Relaxed point defects in Bi2ZnO5 (Pbca)

Each is one defect in a periodic cell, named by the atoms that it adds and removes. Nearby atoms may have rearranged, and its site needn't be the most stable one. Unless it was free, the lattice is the bulk crystal's, which may come from another functional.

One interstitial Zn atom (Bi32O80Zn17, charge +2), loosely relaxed in r2SCAN:
129
Lattice="-11.0477 0 0 -5.5238 0 10.0738 0 16.0292 0" pbc="T T T"
O -3.721 5.732 0.038
O -7.462 10.084 0.026
O -1.174 7.302 0.105
O -10.081 13.801 0.072
O -4.57 13.821 0.067
O -7.252 15.177 0.147
O -6.52 7.112 0.208
O -1.727 15.186 0.157
O -9.381 6.254 0.297
Zn -9.204 8.111 1.078
Bi -7.634 0.998 1.187
Bi -2.1 1.006 1.197
Bi -6.086 9.011 1.176
Bi -0.944 9.166 1.238
Bi -8.927 12.038 1.324
Bi -3.436 12.06 1.304
Bi -4.805 3.896 1.381
Bi -10.358 3.98 1.378
Zn -2.434 6.297 1.399
Zn -11.354 14.389 1.434
Zn -5.836 14.394 1.444
Zn -7.743 6.117 1.469
O -10.926 10.879 1.86
O -5.381 10.856 1.887
O -8.393 2.811 1.967
O -2.861 2.809 1.983
O -5.974 0.144 2.245
O -11.503 0.136 2.262
O -11.985 5.229 2.261
O -7.781 8.139 2.303
O -7.286 13.249 2.259
O -1.779 13.248 2.259
O -6.403 5.124 2.352
O -2.254 7.977 2.384
O -10.51 8.217 2.627
O -8.737 0.132 2.796
O -3.213 0.132 2.795
O -9.197 5.214 2.798
O -3.705 5.193 2.786
O -5.042 8.129 2.793
O -2.475 10.608 2.845
O -10.047 13.238 2.782
O -4.512 13.226 2.814
O -11.143 2.829 3.07
O -5.64 2.78 3.122
O -8.175 10.848 3.093
Zn -5.17 6.324 3.633
Zn -10.737 6.4 3.557
Bi -11.689 12.003 3.645
Zn -8.579 14.384 3.624
Zn -3.042 14.387 3.621
Bi -2.066 3.992 3.713
Bi -6.172 12.004 3.679
Bi -7.608 3.886 3.75
Bi -10.388 0.995 3.853
Bi -4.859 0.982 3.868
Bi -3.4 8.994 3.878
Bi -8.944 9.104 3.938
O -9.386 7.231 4.866
O -3.819 7.165 4.927
O -10 15.174 4.907
O -4.466 15.172 4.909
O -12 5.829 4.961
O -6.51 5.787 4.968
O -4.562 10.298 5.003
O -12.802 13.81 4.98
O -7.295 13.789 4.977
O -9.218 2.227 5.074
O -3.722 2.242 5.109
O -10.168 10.287 5.102
O -6.534 0.836 5.186
O -12.043 0.875 5.194
O -12.812 8.856 5.235
O -7.276 8.864 5.177
Bi -13.193 6.984 6.243
Bi -7.703 6.98 6.17
Bi -11.667 15.044 6.226
Bi -6.146 15.023 6.221
Bi -10.416 4.008 6.381
Bi -4.874 3.985 6.397
Zn -5.838 9.701 6.391
Bi -14.438 12.089 6.381
Bi -8.95 12.103 6.412
Zn -13.513 1.623 6.461
Zn -7.984 1.619 6.464
Zn -11.378 9.648 6.502
O -13.952 5.141 6.934
O -8.461 5.163 6.944
O -10.916 13.225 7.038
O -5.357 13.202 6.955
O -6.065 7.906 7.204
O -12.075 2.773 7.322
O -6.529 2.758 7.309
O -12.822 10.804 7.331
O -7.298 10.818 7.253
O -13.344 15.871 7.276
O -7.819 15.866 7.274
O -11.584 7.879 7.36
O -4.533 10.784 7.716
O -14.82 2.759 7.817
O -9.304 2.767 7.796
O -8.8 7.845 7.772
O -10.074 10.814 7.797
O -10.568 15.901 7.838
O -5.058 15.879 7.844
O -14.343 7.831 7.86
O -11.225 5.164 8.124
O -5.648 5.162 8.211
O -13.674 13.192 8.163
O -8.138 13.2 8.172
Zn -8.637 9.642 8.545
Zn -14.115 9.666 8.538
Zn -10.743 1.64 8.667
Zn -5.225 1.627 8.674
Bi -13.175 3.989 8.707
Bi -7.657 3.986 8.713
Bi -6.156 12.03 8.677
Bi -11.706 12.061 8.732
Bi -5.064 7.062 8.816
Bi -10.415 6.956 8.889
Bi -14.443 15.031 8.902
Bi -8.912 15.042 8.903
O -15.764 9.022 9.846
O -14.824 0.851 9.937
O -9.279 0.881 9.927
O -9.996 8.809 9.906
O -12.02 2.25 10.013
O -7.492 10.33 9.959
O -6.456 2.257 10.054

One interstitial Zn atom (Bi32O80Zn17), loosely relaxed in r2SCAN:
129
Lattice="-11.0477 0 0 -5.5238 0 10.0738 0 16.0292 0" pbc="T T T"
O -3.735 5.709 0.047
O -1.147 7.147 0.035
O -10.099 13.817 0.073
O -4.585 13.833 0.059
O -6.491 7.106 0.192
O -7.267 15.17 0.16
O -1.735 15.185 0.159
O -9.373 6.182 0.328
Zn -9.341 8.045 1.127
Bi -7.639 1.001 1.184
Bi -2.094 1.006 1.191
Bi -6.103 9.01 1.179
Bi -1.043 9.204 1.172
Bi -3.435 12.042 1.324
Bi -8.941 12.061 1.345
Bi -4.802 3.893 1.381
Bi -10.348 4.008 1.395
Zn -2.417 6.276 1.39
Zn -11.352 14.392 1.448
Zn -7.722 6.136 1.452
Zn -5.83 14.387 1.455
O -5.392 10.864 1.906
O -10.828 10.984 1.867
O -8.386 2.821 1.959
O -2.849 2.805 1.979
O -5.969 0.152 2.234
O -11.501 0.143 2.267
O -6.407 5.115 2.349
O -11.981 5.217 2.287
O -7.797 8.133 2.264
O -7.26 13.287 2.319
O -1.767 13.253 2.263
O -2.379 7.909 2.416
O -10.479 8.212 2.732
O -3.211 0.129 2.783
O -8.727 0.162 2.816
O -9.206 5.196 2.847
O -3.719 5.155 2.804
O -5.137 8.139 2.845
O -4.508 13.24 2.83
O -10.021 13.315 2.795
O -2.484 10.626 2.868
O -11.142 2.826 3.085
O -5.637 2.774 3.123
O -8.149 10.856 3.114
Zn -5.168 6.319 3.639
Zn -10.722 6.413 3.596
Bi -11.65 11.985 3.607
Zn -8.564 14.409 3.63
Zn -3.032 14.38 3.605
Bi -2.059 3.982 3.724
Bi -6.172 12.006 3.696
Bi -7.611 3.889 3.757
Bi -10.394 1.003 3.868
Bi -4.857 0.977 3.863
Bi -3.419 8.951 3.868
Bi -8.934 9.085 3.947
O -9.362 7.203 4.931
O -9.999 15.201 4.93
O -4.473 15.186 4.901
O -11.987 5.803 4.974
O -6.51 5.755 4.976
O -3.835 7.131 4.96
O -4.545 10.281 4.996
O -12.835 13.83 5.002
O -7.338 13.81 5.024
O -9.221 2.233 5.089
O -3.697 2.218 5.089
O -7.246 8.844 5.148
O -10.142 10.279 5.126
O -12.052 0.881 5.203
O -6.531 0.853 5.19
O -12.822 8.84 5.238
Bi -13.184 6.969 6.237
Bi -7.68 6.988 6.179
Bi -11.683 15.043 6.233
Bi -6.148 15.036 6.222
Bi -10.401 4.033 6.406
Bi -4.87 3.965 6.366
Zn -5.839 9.704 6.375
Bi -14.447 12.08 6.37
Bi -8.991 12.133 6.369
Zn -13.513 1.622 6.477
Zn -7.993 1.628 6.484
Zn -11.4 9.647 6.491
O -13.937 5.095 6.906
O -5.327 13.235 6.911
O -8.444 5.18 6.99
O -7.3 10.882 7.133
O -10.943 13.246 7.056
O -6.017 7.885 7.164
O -12.062 2.777 7.318
O -6.53 2.754 7.307
O -11.541 7.862 7.335
O -12.846 10.794 7.33
O -13.343 15.881 7.3
O -7.81 15.889 7.296
O -4.554 10.775 7.694
O -14.812 2.741 7.799
O -9.295 2.786 7.816
O -8.761 7.868 7.795
O -10.112 10.837 7.771
O -10.57 15.918 7.833
O -5.058 15.886 7.846
O -14.299 7.768 7.864
O -11.223 5.165 8.135
O -8.155 13.229 8.128
O -5.6 5.099 8.163
O -13.69 13.192 8.157
Zn -14.15 9.631 8.536
Zn -8.682 9.692 8.514
Zn -5.222 1.632 8.67
Zn -10.735 1.653 8.665
Bi -13.174 3.995 8.688
Bi -7.627 4.009 8.724
Bi -11.738 12.036 8.742
Bi -6.209 12.033 8.65
Bi -5.05 7.016 8.805
Bi -10.387 6.968 8.891
Bi -14.453 15.023 8.907
Bi -8.926 15.043 8.901
O -15.702 8.949 9.773
O -7.548 10.522 9.811
O -14.825 0.854 9.937
O -9.277 0.888 9.926
O -9.973 8.818 9.933
O -12.02 2.244 10.01
O -12.913 10.092 10.018
O -6.442 2.251 10.057

One interstitial Zn atom (Bi32O80Zn17, charge +1, atomic moments summing to 0.9 μB), loosely relaxed in r2SCAN:
129
Lattice="-11.0477 0 0 -5.5238 0 10.0738 0 16.0292 0" pbc="T T T"
O -3.722 5.722 0.047
O -7.45 10.092 0.007
O -1.166 7.274 0.091
O -10.094 13.809 0.064
O -4.581 13.83 0.06
O -7.258 15.179 0.15
O -6.509 7.101 0.204
O -1.731 15.187 0.157
O -9.376 6.226 0.316
Zn -9.237 8.094 1.086
Bi -7.636 1.002 1.188
Bi -2.099 1.008 1.195
Bi -6.09 9.014 1.175
Bi -0.962 9.185 1.225
Bi -8.924 12.04 1.329
Bi -3.432 12.055 1.306
Bi -4.799 3.899 1.373
Bi -10.352 3.993 1.382
Zn -2.427 6.305 1.395
Zn -11.353 14.389 1.435
Zn -5.833 14.395 1.447
Zn -7.737 6.119 1.468
O -10.888 10.917 1.869
O -5.377 10.868 1.892
O -8.391 2.812 1.969
O -2.858 2.809 1.982
O -5.974 0.147 2.244
O -11.505 0.136 2.263
O -11.982 5.228 2.269
O -7.786 8.134 2.286
O -7.275 13.264 2.275
O -1.771 13.254 2.261
O -6.402 5.118 2.351
O -2.291 7.972 2.392
O -10.503 8.221 2.656
O -8.737 0.138 2.798
O -3.214 0.131 2.789
O -9.196 5.204 2.82
O -3.705 5.187 2.788
O -5.069 8.134 2.81
O -2.469 10.619 2.843
O -4.505 13.233 2.814
O -10.035 13.26 2.782
O -11.146 2.827 3.07
O -5.635 2.779 3.119
O -8.158 10.861 3.094
Zn -5.167 6.326 3.638
Zn -10.731 6.408 3.575
Bi -11.675 11.998 3.635
Zn -8.574 14.391 3.626
Zn -3.039 14.385 3.616
Bi -2.062 3.995 3.72
Bi -6.168 12.004 3.681
Bi -7.601 3.885 3.758
Bi -10.391 0.999 3.853
Bi -4.858 0.982 3.865
Bi -3.406 8.987 3.879
Bi -8.95 9.104 3.938
O -9.383 7.222 4.889
O -3.82 7.153 4.94
O -10.004 15.181 4.909
O -4.469 15.174 4.904
O -12.001 5.82 4.96
O -6.515 5.777 4.96
O -4.555 10.305 5.008
O -12.815 13.819 4.988
O -7.308 13.798 4.989
O -9.215 2.224 5.071
O -3.711 2.231 5.1
O -10.159 10.299 5.116
O -6.532 0.836 5.184
O -12.044 0.876 5.196
O -12.813 8.858 5.236
O -7.275 8.866 5.164
Bi -13.191 6.981 6.245
Bi -7.7 6.983 6.169
Bi -11.674 15.042 6.229
Bi -6.147 15.023 6.222
Bi -10.418 4.012 6.385
Bi -4.877 3.979 6.391
Zn -5.843 9.698 6.379
Bi -14.443 12.084 6.38
Bi -8.961 12.106 6.402
Zn -13.514 1.622 6.465
Zn -7.987 1.619 6.464
Zn -11.382 9.647 6.499
O -13.955 5.122 6.932
O -5.351 13.21 6.947
O -8.46 5.156 6.954
O -10.924 13.231 7.045
O -6.049 7.892 7.177
O -7.302 10.83 7.227
O -6.536 2.748 7.309
O -12.078 2.769 7.323
O -12.83 10.801 7.331
O -13.344 15.874 7.283
O -7.817 15.87 7.278
O -11.566 7.872 7.352
O -4.54 10.781 7.711
O -14.823 2.75 7.811
O -9.309 2.763 7.793
O -8.785 7.844 7.785
O -10.083 10.822 7.796
O -10.569 15.905 7.833
O -5.057 15.882 7.839
O -14.329 7.814 7.869
O -11.226 5.155 8.125
O -5.648 5.125 8.198
O -13.677 13.192 8.162
O -8.14 13.206 8.165
Zn -8.647 9.648 8.541
Zn -14.127 9.654 8.541
Zn -10.746 1.641 8.666
Zn -5.226 1.627 8.673
Bi -13.177 3.992 8.703
Bi -7.657 3.985 8.717
Bi -6.166 12.027 8.672
Bi -11.717 12.054 8.738
Bi -5.065 7.042 8.813
Bi -10.407 6.957 8.894
Bi -14.448 15.025 8.9
Bi -8.916 15.04 8.901
O -15.756 9.011 9.834
O -14.824 0.849 9.937
O -9.278 0.882 9.925
O -9.989 8.815 9.915
O -7.498 10.382 9.916
O -12.018 2.245 10.014
O -6.448 2.251 10.058
